Relaxed point defects in TaNb2O7F (Cmmm)

Each is one defect in a periodic cell, named by the atoms that it adds and removes. Nearby atoms may have rearranged, and its site needn't be the most stable one. Unless it was free, the lattice is the bulk crystal's, which may come from another functional.

Nb in place of one O atom (F6Nb13O41Ta6, charge +1), loosely relaxed in r2SCAN:
66
Lattice="3.227 5.359 -7.6824 -3.227 5.359 7.6824 6.4539 0 7.6824" pbc="T T T"
Ta 3.195 5.369 -7.552
O 3.608 5.529 -5.757
O 2.02 3.817 -3.99
O 2.033 6.896 -3.897
Ta 3.266 5.339 -3.809
O 3.118 5.262 -1.933
Nb 1.25 1.767 -1.821
O 1.989 6.93 -0.074
O 1.936 3.734 0.04
O 4.431 3.837 0.016
Ta 3.14 5.327 -0.013
F 6.424 5.366 0.007
O 4.421 6.882 -0.026
Nb 3.192 8.587 0.041
O 1.196 9.152 -0.009
Nb 3.235 2.125 0.135
O 6.459 3.366 1.872
O 3.09 5.346 1.898
O 0.109 7.325 1.86
O 6.422 7.335 1.927
O 3.23 8.78 1.917
O 3.145 1.919 2
O 0.089 3.368 2.002
Nb 6.467 3.248 3.785
O 4.467 3.795 3.821
Ta 3.247 5.339 3.785
F 6.477 5.351 3.823
O 2.036 6.918 3.845
O 4.487 6.879 3.803
Nb 0.057 7.46 3.768
O 1.252 9.149 3.836
O 5.275 1.555 3.879
Nb 3.253 2.101 3.934
Nb 0.037 3.214 3.941
O 2.013 3.773 3.909
F 0.052 5.366 3.86
Nb 6.491 7.448 3.86
Nb 3.237 8.569 3.86
O 5.223 9.129 3.917
F 3.261 10.707 3.869
O 1.263 1.542 4.071
O 3.19 5.364 5.719
O 6.474 7.278 5.738
O 3.217 8.748 5.748
O 3.381 1.933 5.816
O 6.456 3.385 5.803
O -0.091 3.511 5.785
O 0.063 7.337 5.778
O 1.941 3.794 7.603
Ta 3.201 5.393 7.579
O 5.204 9.222 7.649
Nb 3.154 2.121 7.722
O 4.386 3.807 7.686
F -0.109 5.394 7.724
F 6.445 5.391 7.691
O 1.98 6.933 7.66
O 4.446 6.92 7.682
Nb 6.444 7.5 7.667
Nb 3.179 8.628 7.671
O 5.22 1.539 7.844
Nb 6.345 3.293 7.83
O 3.019 5.281 9.536
O 4.51 6.813 11.32
Ta 3.184 5.286 11.359
O 4.466 3.8 11.484
O 3.384 5.434 13.455

Nb in place of one O atom (F6Nb13O41Ta6, charge +3), loosely relaxed in r2SCAN:
66
Lattice="3.227 5.359 -7.6824 -3.227 5.359 7.6824 6.4539 0 7.6824" pbc="T T T"
O 3.439 5.444 -5.758
Ta 3.257 5.338 -3.792
F 6.487 5.346 -3.774
O 2.023 6.884 -3.845
O 2.003 3.722 -3.604
O 3.26 5.292 -1.894
Nb 1.366 2.132 -1.776
O 1.922 3.592 -0.251
O 1.968 6.922 -0.069
Ta 3.152 5.328 -0.007
F 6.398 5.364 -0.007
Nb 3.152 8.583 0.012
O 1.17 9.135 -0.045
F 0.004 5.381 0.114
Ta 9.63 5.363 0.085
O 4.394 6.857 0.093
Nb 3.299 2.069 0.173
O 4.428 3.819 0.184
O 6.658 3.419 1.875
O 2.804 5.223 1.879
O 0.024 7.411 1.866
O 6.465 7.37 1.944
O 3.259 8.824 1.927
O 3.009 1.879 1.986
O 0.137 3.294 1.987
O 4.439 3.789 3.648
Nb 6.402 3.273 3.711
Ta 3.224 5.329 3.727
F 6.483 5.348 3.746
O 4.476 6.882 3.712
Nb 0.126 7.434 3.711
F 0.068 5.343 3.768
O 2.06 6.93 3.817
Nb 6.492 7.453 3.844
Nb 3.257 8.593 3.807
O 1.244 9.145 3.78
O 5.265 1.55 3.85
Nb 3.238 2.083 3.937
Nb 0.039 3.205 3.921
O 1.25 1.51 4.019
O 2.019 3.747 3.978
O 5.249 9.167 4.013
O 3.237 5.364 5.691
O 6.43 7.163 5.736
O 3.325 1.968 5.811
O -0.016 3.469 5.801
O 6.284 3.473 5.757
O 0.15 7.274 5.769
O 3.126 8.727 5.753
Ta 3.198 5.354 7.534
O 5.201 9.247 7.505
Nb 6.421 7.48 7.593
Nb 3.18 8.623 7.62
Nb 3.136 2.098 7.729
O 1.935 3.799 7.651
O 4.354 3.787 7.724
F -0.138 5.363 7.732
O 4.439 6.939 7.653
O 5.186 1.524 7.789
Nb 6.286 3.294 7.824
O 2.012 6.907 7.764
O 3.226 5.319 9.581
Ta 3.234 5.306 11.372
O 4.521 6.889 11.468
O 4.476 3.788 11.581
O 3.668 5.72 13.534

Nb in place of one O atom (F6Nb13O41Ta6, charge +5), loosely relaxed in r2SCAN:
66
Lattice="3.227 5.359 -7.6824 -3.227 5.359 7.6824 6.4539 0 7.6824" pbc="T T T"
Ta 3.157 5.365 -7.514
O 2.943 5.318 -5.665
O 2.048 7.036 -3.878
O 2.018 3.687 -3.805
Ta 3.193 5.355 -3.761
O 2.797 5.341 -1.913
O 4.455 3.841 -0.093
Ta 3.217 5.36 -0.053
F 6.498 5.358 -0.081
O 4.474 6.865 -0.112
Nb 0.068 7.555 -0.115
O 2.021 7.015 0.01
O 1.229 1.501 0.144
Nb 3.21 2.101 0.054
O 1.983 3.73 0.142
F 0.115 5.354 0.146
Nb 3.217 8.616 0.109
O 1.234 9.243 0.102
O 3.074 5.423 1.849
O 3.367 1.908 1.921
O 6.5 3.389 1.911
O -0.1 7.082 1.914
O 6.458 7.268 1.898
O 3.301 8.764 1.941
F 0.15 5.323 3.599
O 2.01 3.725 3.669
Ta 3.282 5.343 3.699
Nb 6.502 7.439 3.738
Nb 3.254 2.098 3.832
Nb 6.501 3.242 3.776
O 4.501 3.837 3.771
F 6.575 5.35 3.837
O 4.51 6.848 3.812
O 2.042 6.967 3.847
O 5.29 9.074 3.836
O 1.275 1.474 3.928
O 5.29 1.622 3.866
Nb 0.093 7.508 3.943
Nb 3.261 8.575 3.899
O 1.265 9.228 3.91
Nb 0.067 3.232 3.978
O -0.029 3.541 5.743
O 3.087 5.284 5.664
O 6.485 7.327 5.749
O 3.376 2.137 5.76
O 6.427 3.435 5.787
O -0.059 7.2 5.758
O 3.365 8.661 5.772
Ta 3.041 5.356 7.48
Nb 3.219 2.087 7.64
Nb 6.486 3.213 7.588
O 2.016 6.984 7.63
O 5.228 1.638 7.741
O 2.011 3.73 7.692
F 0.102 5.357 7.711
Nb 3.222 8.61 7.682
O 5.218 9.111 7.67
O 4.525 6.735 7.812
O 4.528 3.993 7.899
O 3.224 5.404 9.592
Nb 5.202 5.402 9.566
O 4.562 3.986 11.246
O 4.554 6.707 11.363
F 0.152 5.352 11.627
Ta 3.077 5.35 11.727
O 3.19 5.361 13.537

Nb in place of one O atom (F6Nb13O41Ta6, charge +7), loosely relaxed in r2SCAN:
66
Lattice="3.227 5.359 -7.6824 -3.227 5.359 7.6824 6.4539 0 7.6824" pbc="T T T"
O 2.912 5.355 -5.624
O 2.024 3.678 -3.756
O 2.063 7.083 -3.829
Ta 3.178 5.366 -3.725
O 2.711 5.393 -1.897
O 4.443 3.837 -0.112
Ta 3.172 5.343 -0.065
F 6.457 5.35 -0.147
O 4.441 6.868 -0.088
Nb 0.075 7.598 -0.139
O 1.98 3.686 0.05
O 1.202 1.502 0.137
Nb 3.195 2.061 0.077
O 1.991 7.026 0.057
O 1.224 9.262 0.122
Ta 9.573 5.378 0.216
Nb 3.198 8.618 0.162
F 0.19 5.198 0.53
O 2.975 5.377 1.822
O 3.373 1.926 1.93
O 6.614 3.241 1.856
O -0.235 7.242 1.918
O 6.54 7.234 1.88
O 3.292 8.834 1.973
F 0.202 5.225 3.293
Ta 3.301 5.319 3.645
Nb 6.505 3.253 3.677
O 2.015 3.701 3.706
O 4.53 3.838 3.681
O 4.517 6.835 3.733
Nb 6.51 7.425 3.716
F 6.6 5.33 3.776
O 2.047 6.966 3.811
O 5.314 9.06 3.8
O 5.316 1.625 3.928
Nb 3.259 2.074 3.866
Nb 3.266 8.564 3.889
O 1.279 1.474 4.005
Nb 0.128 7.527 3.984
O 1.277 9.244 4.002
F 3.413 10.706 4.041
Nb 0.082 3.256 4.082
O 3.119 5.258 5.622
O 6.413 3.443 5.738
O 6.482 7.286 5.742
O 3.4 2.267 5.775
O -0.013 3.607 5.801
O -0.044 7.109 5.75
O 3.484 8.539 5.763
Ta 3.046 5.332 7.413
Nb 6.47 3.209 7.47
Nb 3.173 2.063 7.644
O 2.031 6.965 7.578
Nb 3.166 8.636 7.601
O 5.211 1.637 7.66
O 2.016 3.735 7.738
F 0.09 5.348 7.748
O 5.201 9.127 7.656
O 4.578 6.664 7.767
O 4.57 4.01 8.05
O 3.162 5.589 9.589
Nb 5.042 5.644 9.582
O 4.598 4.016 11.128
O 4.576 6.676 11.382
Ta 3.065 5.332 11.79
O 3.252 5.307 13.561

Nb in place of one O atom (F6Nb13O41Ta6, charge +4, atomic moments summing to 0.9 μB), loosely relaxed in r2SCAN:
66
Lattice="3.227 5.359 -7.6824 -3.227 5.359 7.6824 6.4539 0 7.6824" pbc="T T T"
O 3.394 5.445 -5.748
Ta 3.244 5.347 -3.786
F 6.488 5.356 -3.76
O 2.016 6.898 -3.794
O 2.007 3.747 -3.63
O 3.277 5.259 -1.878
Nb 1.385 2.087 -1.763
O 1.939 3.529 -0.236
O 1.97 6.917 -0.068
Ta 3.161 5.321 -0.004
F 6.404 5.359 -0.008
Nb 3.154 8.585 0.014
O 1.167 9.123 -0.001
Ta 9.591 5.345 0.096
F 0.029 5.361 0.092
O 4.392 6.853 0.107
Nb 3.375 2.067 0.238
O 4.452 3.815 0.234
O 6.716 3.415 1.864
O 2.779 5.214 1.877
O -0.072 7.405 1.867
O 6.488 7.374 1.944
O 3.271 8.869 1.92
O 2.961 1.868 1.996
O 0.141 3.231 1.995
Nb 6.393 3.306 3.647
O 4.444 3.809 3.647
Ta 3.207 5.343 3.716
F 0.058 5.354 3.731
F 6.473 5.36 3.744
O 4.468 6.898 3.692
Nb 0.129 7.463 3.679
O 5.256 1.569 3.791
O 2.048 6.951 3.794
Nb 6.488 7.474 3.842
Nb 3.266 8.611 3.775
O 1.249 9.158 3.759
Nb 0.038 3.218 3.95
O 1.241 1.52 4.044
Nb 3.233 2.088 3.962
O 2.017 3.753 3.984
O 5.247 9.184 4.021
O 6.362 3.382 5.731
O 3.204 5.387 5.681
O 6.401 7.155 5.731
O 3.082 8.726 5.74
O 3.329 1.965 5.812
O -0.018 3.505 5.816
O 0.109 7.255 5.776
Ta 3.22 5.341 7.523
O 5.195 9.232 7.462
O 4.447 6.931 7.627
Nb 6.433 7.469 7.571
Nb 3.202 8.622 7.571
Nb 3.133 2.095 7.74
O 1.942 3.8 7.664
O 4.372 3.786 7.672
F -0.148 5.38 7.725
O 5.175 1.528 7.787
O 2.041 6.908 7.788
Nb 6.288 3.29 7.865
O 3.275 5.316 9.58
Ta 3.232 5.32 11.372
O 4.493 6.921 11.539
O 4.477 3.798 11.579
O 3.678 5.684 13.564

Nb in place of one O atom (F6Nb13O41Ta6, charge +6, atomic moments summing to 0.8 μB), loosely relaxed in r2SCAN:
66
Lattice="3.227 5.359 -7.6824 -3.227 5.359 7.6824 6.4539 0 7.6824" pbc="T T T"
Ta 3.151 5.364 -7.498
O 2.959 5.353 -5.647
O 2.022 3.689 -3.803
O 2.057 7.058 -3.847
Ta 3.189 5.358 -3.739
O 2.754 5.353 -1.899
O 4.447 3.83 -0.108
Ta 3.204 5.345 -0.055
F 6.485 5.35 -0.111
O 4.461 6.86 -0.092
Nb 0.077 7.566 -0.117
O 2.021 7.02 0.043
O 1.215 1.508 0.112
Nb 3.2 2.085 0.055
O 1.969 3.715 0.131
O 1.239 9.25 0.103
Nb 3.219 8.609 0.151
F 0.144 5.313 0.274
O 3.047 5.403 1.845
O 3.352 1.894 1.919
O 6.527 3.401 1.873
O -0.133 7.159 1.92
O 6.49 7.236 1.9
O 3.301 8.824 1.965
F 0.172 5.295 3.496
Nb 6.505 3.239 3.69
O 1.999 3.713 3.674
O 4.507 3.83 3.745
Ta 3.289 5.326 3.686
Nb 6.507 7.426 3.734
Nb 3.253 2.085 3.839
F 6.581 5.335 3.84
O 4.507 6.841 3.794
O 2.047 6.966 3.843
O 5.302 9.058 3.828
O 5.296 1.623 3.871
Nb 3.264 8.564 3.889
O 1.271 1.481 3.986
Nb 0.104 7.518 3.953
O 1.27 9.234 3.953
Nb 0.068 3.249 4.063
O 6.447 3.408 5.741
O 3.095 5.262 5.656
O 3.382 2.173 5.766
O -0.013 3.557 5.791
O -0.069 7.161 5.75
O 6.483 7.298 5.757
O 3.414 8.671 5.763
Nb 6.478 3.218 7.485
Ta 3.035 5.34 7.463
Nb 3.209 2.063 7.641
O 2.018 6.975 7.598
Nb 3.209 8.604 7.624
O 5.23 1.641 7.706
O 2.02 3.715 7.716
F 0.11 5.347 7.712
O 5.218 9.116 7.672
O 4.525 6.727 7.798
O 4.561 3.994 7.959
O 3.181 5.448 9.588
Nb 5.126 5.523 9.58
O 4.583 3.996 11.209
O 4.544 6.713 11.352
Ta 3.061 5.341 11.744
F 0.169 5.352 11.656
O 3.206 5.346 13.541
